Relaxed structures: Zn5In2S8

In Zn5In2S8, one Zn atom in 10 (site 2 of 2) was replaced by Cd or Au. All runs used one cell of 30 atoms, in which the atoms and the lattice relaxed.

Zn5In2S8 (I-4m2), relaxed in r2SCAN+D3(BJ):
{"group": "I-4m2", "cell": {"a": 7.645, "c": 10.901}, "sites": [["In", "4f", 0, 0.5, 0.5112], ["S", "8i", 0, 0.2265, 0.6246], ["S", "8i", 0, 0.2425, 0.1302], ["Zn", "2a", 0, 0, 0], ["Zn", "8h", 0.2385, 0.2615, 0.75]]}

Cd substituting for Zn (site 2 of 2) in Zn5In2S8 (I-4m2), 1 in 10, relaxed in r2SCAN:
30
Lattice="-0.0248 7.7397 0.007 7.7397 -0.0248 0.007 -0.01 -0.01 -11.0145" pbc="T T T"
In 3.859 7.703 -10.913
S 3.972 2.103 -9.759
S 7.632 1.835 -9.669
S 3.833 5.64 -9.605
S -0.025 5.849 -9.581
Cd 2.017 1.826 -8.257
Zn 5.694 1.82 -8.274
Zn 5.692 5.865 -8.25
Zn 1.997 5.888 -8.233
S 5.943 -0.015 -6.902
S 5.733 3.843 -6.927
S 1.983 3.95 -6.839
S 1.715 7.611 -6.749
In 3.854 7.699 -5.588
Zn 3.878 3.862 -5.466
In 7.705 3.867 -5.348
S 7.728 1.763 -4.11
S 3.863 1.968 -4.068
S -0.023 5.977 -4.097
S 3.866 5.725 -4.036
Zn 1.837 2.015 -2.75
Zn 5.882 2 -2.748
Zn 1.828 5.71 -2.746
Zn 5.875 5.692 -2.743
S 2.065 3.864 -1.383
S 5.616 3.851 -1.397
S 1.86 7.73 -1.426
S 5.842 7.701 -1.45
In 7.7 3.862 -0.138
Zn 7.705 7.689 -0.02

Cd substituting for Zn (site 2 of 2) in Zn5In2S8 (I-4m2), 1 in 10, relaxed in PBEsol:
30
Lattice="-0.0223 7.6751 0.0072 7.6751 -0.0223 0.0072 -0.0102 -0.0102 -10.927" pbc="T T T"
In 3.828 7.644 -10.818
S 3.936 2.121 -9.694
S 7.571 1.817 -9.581
S 3.801 5.566 -9.541
S -0.024 5.804 -9.497
Cd 2.009 1.802 -8.192
Zn 5.641 1.807 -8.207
Zn 1.982 5.845 -8.169
Zn 5.642 5.822 -8.184
S 5.683 3.812 -6.879
S 5.92 -0.012 -6.835
S 1.972 3.915 -6.795
S 1.667 7.55 -6.682
In 3.82 7.636 -5.551
Zn 3.847 3.83 -5.424
In 7.644 3.834 -5.301
S 7.665 1.718 -4.09
S -0.02 5.956 -4.079
S 3.831 1.956 -4.028
S 3.835 5.675 -3.998
Zn 1.82 2.002 -2.728
Zn 5.837 1.987 -2.725
Zn 5.833 5.641 -2.721
Zn 1.812 5.659 -2.724
S 2.081 3.832 -1.359
S 5.541 3.819 -1.37
S 5.799 7.639 -1.444
S 1.843 7.665 -1.421
In 7.64 3.831 -0.141
Zn 7.644 7.627 -0.018

Cd substituting for Zn (site 2 of 2) in Zn5In2S8 (I-4m2), 1 in 10, relaxed in r2SCAN+D3(BJ):
30
Lattice="-0.0233 7.6926 0.0058 7.6926 -0.0233 0.0058 -0.0083 -0.0083 -10.9508" pbc="T T T"
In 3.839 7.66 -10.85
S 3.95 2.109 -9.714
S 7.588 1.825 -9.611
S 3.811 5.595 -9.56
S -0.022 5.816 -9.523
Cd 2.011 1.811 -8.21
Zn 5.659 1.813 -8.226
Zn 5.659 5.832 -8.204
Zn 1.986 5.856 -8.188
S 5.92 -0.012 -6.855
S 5.699 3.821 -6.891
S 1.974 3.927 -6.804
S 1.69 7.565 -6.701
In 3.832 7.653 -5.559
Zn 3.857 3.84 -5.436
In 7.66 3.844 -5.318
S 7.682 1.739 -4.096
S 7.67 5.931 -4.077
S 3.84 1.958 -4.042
S 3.844 5.691 -4.012
Zn 1.827 2.004 -2.735
Zn 5.847 1.989 -2.732
Zn 1.818 5.676 -2.732
Zn 5.842 5.658 -2.729
S 2.068 3.841 -1.368
S 5.569 3.83 -1.381
S 1.849 7.683 -1.422
S 5.809 7.656 -1.446
In 7.656 3.84 -0.14
Zn 7.66 7.643 -0.022

Cd substituting for Zn (site 2 of 2) in Zn5In2S8 (I-4m2), 1 in 10, relaxed in HSE06:
30
Lattice="-0.0269 7.7791 0.0074 7.7791 -0.0269 0.0074 -0.0106 -0.0106 -11.0585" pbc="T T T"
In 3.876 7.741 -10.956
S 3.983 2.088 -9.788
S 7.675 1.852 -9.709
S 3.853 5.682 -9.649
S -0.027 5.869 -9.629
Cd 2.019 1.841 -8.29
Zn 5.724 1.826 -8.304
Zn 2.007 5.915 -8.269
Zn 5.72 5.892 -8.283
S 5.957 -0.02 -6.924
S 5.77 3.861 -6.944
S 1.981 3.964 -6.864
S 1.745 7.656 -6.785
In 3.871 7.736 -5.609
Zn 3.894 3.879 -5.49
In 7.744 3.885 -5.371
S 7.767 1.788 -4.129
S 3.881 1.967 -4.093
S 3.883 5.761 -4.062
S -0.024 5.991 -4.117
Zn 1.847 2.024 -2.761
Zn 5.91 2.008 -2.759
Zn 1.836 5.74 -2.755
Zn 5.902 5.721 -2.753
S 2.056 3.883 -1.385
S 5.659 3.868 -1.398
S 5.862 7.74 -1.445
S 1.877 7.769 -1.422
In 7.738 3.879 -0.136
Zn 7.744 7.729 -0.017

Au substituting for Zn (site 2 of 2) in Zn5In2S8 (I-4m2), 1 in 10, relaxed in r2SCAN:
30
Lattice="0.0395 7.6745 0.004 7.6745 0.0395 0.004 -0.0056 -0.0056 -11.0414" pbc="T T T"
In 3.831 0.076 -10.948
S 3.943 2.262 -9.82
S 7.65 1.852 -9.604
S 3.833 5.688 -9.637
S 7.678 5.839 -9.604
Au 2.315 1.533 -8.279
Zn 5.655 1.895 -8.294
Zn 1.993 5.869 -8.26
Zn 5.68 5.882 -8.275
S 5.835 0.055 -6.917
S 2.036 3.873 -6.95
S 5.724 3.885 -6.946
S 1.626 7.58 -6.734
In 3.772 0.018 -5.61
Zn 3.86 3.883 -5.508
In 0.056 3.842 -5.429
S 0.014 1.763 -4.147
S 3.836 2.008 -4.083
S 0.034 5.908 -4.119
S 3.872 5.719 -4.049
Zn 1.83 2.024 -2.758
Zn 5.851 2.03 -2.774
Zn 5.878 5.69 -2.754
Zn 1.863 5.678 -2.739
S 5.849 7.696 -1.46
S 1.847 0.018 -1.434
S 2.092 3.84 -1.369
S 5.621 3.859 -1.393
In 7.687 3.838 -0.083
Zn 7.685 7.708 -0.001

Au substituting for Zn (site 2 of 2) in Zn5In2S8 (I-4m2), 1 in 10, relaxed in PBEsol:
30
Lattice="0.0408 7.6067 0.0076 7.6067 0.0408 0.0076 -0.0107 -0.0107 -10.9532" pbc="T T T"
In 3.786 0.074 -10.841
S 3.895 2.267 -9.741
S 3.8 5.596 -9.568
S 7.588 1.825 -9.508
S 7.61 5.784 -9.515
Au 2.255 1.553 -8.211
Zn 5.589 1.87 -8.223
Zn 1.978 5.825 -8.192
Zn 5.627 5.828 -8.204
S 2.023 3.826 -6.907
S 5.671 3.845 -6.892
S 5.818 0.049 -6.847
S 1.582 7.519 -6.674
In 3.734 0.022 -5.582
Zn 3.826 3.85 -5.459
In 0.059 3.805 -5.378
S 0.017 1.711 -4.127
S 0.038 5.884 -4.097
S 3.803 1.992 -4.043
S 3.839 5.668 -4.009
Zn 1.813 2.005 -2.735
Zn 5.803 2.011 -2.749
Zn 1.848 5.622 -2.713
Zn 5.83 5.636 -2.727
S 1.826 0.015 -1.426
S 5.541 3.821 -1.364
S 5.798 7.627 -1.445
S 2.107 3.801 -1.342
In 7.62 3.8 -0.084
Zn 7.616 7.64 0.006

Au substituting for Zn (site 2 of 2) in Zn5In2S8 (I-4m2), 1 in 10, relaxed in r2SCAN+D3(BJ):
30
Lattice="0.042 7.6277 0.0019 7.6277 0.042 0.0019 -0.0025 -0.0025 -10.9765" pbc="T T T"
In 3.809 0.085 -10.88
S 3.925 2.269 -9.769
S 3.816 5.645 -9.594
S 7.613 1.844 -9.541
S 7.636 5.809 -9.548
Au 2.302 1.529 -8.231
Zn 5.623 1.886 -8.244
Zn 1.987 5.836 -8.217
Zn 5.65 5.851 -8.23
S 5.814 0.057 -6.867
S 2.029 3.846 -6.92
S 5.692 3.865 -6.911
S 1.604 7.534 -6.692
In 3.746 0.022 -5.583
Zn 3.839 3.863 -5.478
In 0.061 3.818 -5.4
S 0.015 1.74 -4.132
S 3.813 1.999 -4.059
S 0.037 5.884 -4.105
S 3.851 5.687 -4.026
Zn 5.817 2.021 -2.761
Zn 1.819 2.015 -2.743
Zn 1.854 5.645 -2.724
Zn 5.846 5.657 -2.741
S 5.816 7.653 -1.457
S 1.835 0.021 -1.428
S 2.094 3.819 -1.354
S 5.577 3.839 -1.38
In 7.643 3.815 -0.085
Zn 7.641 7.664 -0.005
